Relaxed crystal structures

TmZrGe4 (Amm2), relaxed in r2SCAN:
{"group": "Amm2", "cell": {"a": 3.797, "b": 3.869, "c": 15.746}, "sites": [["Tm", "2a", 0, 0, 0], ["Zr", "2b", 0.5, 0, 0.2141], ["Ge", "2a", 0, 0, 0.3545], ["Ge", "2a", 0, 0, 0.6662], ["Ge", "2b", 0.5, 0, 0.5604], ["Ge", "2b", 0.5, 0, 0.8519]]}

La2RuRhGe2 (P-4m2), relaxed in r2SCAN:
{"group": "P-4m2", "cell": {"a": 4.279, "c": 7.222}, "sites": [["La", "2g", 0, 0.5, 0.689], ["Ru", "1a", 0, 0, 0], ["Rh", "1b", 0.5, 0.5, 0], ["Ge", "2g", 0, 0.5, 0.1857]]}

LaMgGe (P4/nmm), no spin, relaxed in r2SCAN:
{"group": "P4/nmm", "origin": 2, "cell": {"a": 4.413, "c": 7.628}, "sites": [["La", "2c", 0.25, 0.25, 0.6496], ["Mg", "2a", 0.75, 0.25, 0], ["Ge", "2c", 0.25, 0.25, 0.2281]]}

La2RuRhGe2 (P-4m2), relaxed in PBEsol:
{"group": "P-4m2", "cell": {"a": 4.227, "c": 7.133}, "sites": [["La", "2g", 0, 0.5, 0.6842], ["Ru", "1a", 0, 0, 0], ["Rh", "1b", 0.5, 0.5, 0], ["Ge", "2g", 0, 0.5, 0.1889]]}

Ac2RuRhGe2 (P-4m2), relaxed in PBEsol:
{"group": "P-4m2", "cell": {"a": 4.273, "c": 7.525}, "sites": [["Ac", "2g", 0, 0.5, 0.685], ["Ru", "1a", 0, 0, 0], ["Rh", "1b", 0.5, 0.5, 0], ["Ge", "2g", 0, 0.5, 0.1744]]}

La2NiRuGe2 (P-4m2), relaxed in r2SCAN:
{"group": "P-4m2", "cell": {"a": 4.246, "c": 7.165}, "sites": [["La", "2g", 0, 0.5, 0.6899], ["Ru", "1a", 0, 0, 0], ["Ni", "1b", 0.5, 0.5, 0], ["Ge", "2g", 0, 0.5, 0.1833]]}

La2RuPdGe2 (P-4m2), relaxed in r2SCAN:
{"group": "P-4m2", "cell": {"a": 4.256, "c": 7.33}, "sites": [["La", "2g", 0, 0.5, 0.6806], ["Ru", "1a", 0, 0, 0], ["Pd", "1b", 0.5, 0.5, 0], ["Ge", "2g", 0, 0.5, 0.1945]]}

Ca5LaGe3 (P3m1), relaxed in PBEsol:
{"group": "P3m1", "cell": {"a": 5.038, "c": 12.355}, "sites": [["Ge", "1a", 0, 0, 0], ["Ge", "1c", "2/3", "1/3", 0.3336], ["Ge", "1b", "1/3", "2/3", 0.6703], ["La", "1a", 0, 0, 0.25], ["Ca", "1a", 0, 0, 0.7494], ["Ca", "1c", "2/3", "1/3", 0.5874], ["Ca", "1c", "2/3", "1/3", 0.0761], ["Ca", "1b", "1/3", "2/3", 0.9169], ["Ca", "1b", "1/3", "2/3", 0.4268]]}

Ca5LaGe3 (Imm2), relaxed in r2SCAN:
{"group": "Imm2", "cell": {"a": 5.091, "b": 15.268, "c": 7.193}, "sites": [["La", "2a", 0, 0, 0], ["Ca", "4d", 0, 0.3354, 0.0011], ["Ca", "2a", 0, 0, 0.4986], ["Ca", "4d", 0, 0.3269, 0.503], ["Ge", "4d", 0, 0.166, 0.2493], ["Ge", "2b", 0, 0.5, 0.2539]]}

Ca5YGe3 (Imm2), relaxed in PBEsol:
{"group": "Imm2", "cell": {"a": 4.98, "b": 14.956, "c": 7.049}, "sites": [["Y", "2a", 0, 0, 0], ["Ca", "4d", 0, 0.3354, -0.0097], ["Ca", "2a", 0, 0, 0.5024], ["Ca", "4d", 0, 0.3281, 0.4895], ["Ge", "4d", 0, 0.1619, 0.2365], ["Ge", "2b", 0, 0.5, 0.2594]]}

Ca5LuGe3 (Imm2), relaxed in PBEsol:
{"group": "Imm2", "cell": {"a": 4.954, "b": 14.878, "c": 7.013}, "sites": [["Lu", "2a", 0, 0, 0], ["Ca", "4d", 0, 0.3352, -0.0133], ["Ca", "2a", 0, 0, 0.5032], ["Ca", "4d", 0, 0.3289, 0.4854], ["Ge", "4d", 0, 0.1602, 0.2321], ["Ge", "2b", 0, 0.5, 0.261]]}

Ca5YGe3 (Imm2), relaxed in r2SCAN:
{"group": "Imm2", "cell": {"a": 5.021, "b": 15.071, "c": 7.108}, "sites": [["Y", "2a", 0, 0, 0], ["Ca", "4d", 0, 0.3352, -0.009], ["Ca", "2a", 0, 0, 0.5029], ["Ca", "4d", 0, 0.328, 0.4899], ["Ge", "4d", 0, 0.1617, 0.2371], ["Ge", "2b", 0, 0.5, 0.2594]]}

Ca5YGe3 (Pnma), relaxed in r2SCAN:
{"group": "Pnma", "cell": {"a": 7.695, "b": 14.21, "c": 9.139}, "sites": [["Y", "4c", 0.6393, 0.25, 0.0572], ["Ca", "8d", 0.6512, 0.5869, 0.0767], ["Ca", "4c", 0.5316, 0.25, 0.6693], ["Ca", "8d", 0.521, 0.5858, 0.6785], ["Ge", "4c", 0.2594, 0.25, 0.135], ["Ge", "8d", 0.252, 0.5838, 0.1031]]}

Ca5YGe3 (Cccm), relaxed in r2SCAN:
{"group": "Cccm", "cell": {"a": 7.114, "b": 21.342, "c": 7.111}, "sites": [["Y", "4a", 0, 0, 0.25], ["Ca", "4b", 0, 0.5, 0.25], ["Ca", "8h", 0, 0.1681, 0.25], ["Ca", "8h", 0, 0.3348, 0.25], ["Ge", "8l", 0.2389, 0.0795, 0], ["Ge", "4f", 0.25, 0.75, 0]]}
